Relaxed surfaces of LiNi4O8 (F-43m)

Miller indices refer to the conventional cell with roughly a = 7.9 Å. A slab's termination, or an adsorbate's site, needn't be the most stable one. Unless it was free, the lattice is the bulk crystal's, which may come from another functional.

A (100) slab (3 Li, 12 Ni and 24 O atoms, net moment 3 μB), relaxed in r2SCAN:
39
Lattice="5.6096 0 0 0 5.6096 0 0 0 24.1972" pbc="T T F"
O 0 1.643 7.012
O 0 3.966 7.012
Ni 1.363 2.805 7.222
Ni 4.247 2.805 7.222
O 2.805 1.566 7.324
O 2.805 4.044 7.324
Li 0 0 7.929
O 1.598 2.805 9.146
O 4.011 2.805 9.146
Ni 2.805 1.42 9.151
Ni 2.805 4.19 9.151
O 1.552 0 9.252
O 4.058 0 9.252
O 2.805 1.224 11.042
O 2.805 4.386 11.042
Ni 1.394 0 11.119
Ni 4.216 0 11.119
O 0 1.231 11.217
O 0 4.378 11.217
Li 2.805 2.805 12.099
O 1.231 0 12.981
O 4.378 0 12.981
Ni 0 1.394 13.078
Ni 0 4.216 13.078
O 1.224 2.805 13.155
O 4.386 2.805 13.155
O 0 1.552 14.945
O 0 4.058 14.945
Ni 1.42 2.805 15.047
Ni 4.19 2.805 15.047
O 2.805 1.598 15.051
O 2.805 4.011 15.051
Li 0 0 16.268
O 1.566 2.805 16.874
O 4.044 2.805 16.874
Ni 2.805 1.363 16.975
Ni 2.805 4.247 16.975
O 1.643 0 17.185
O 3.966 0 17.185
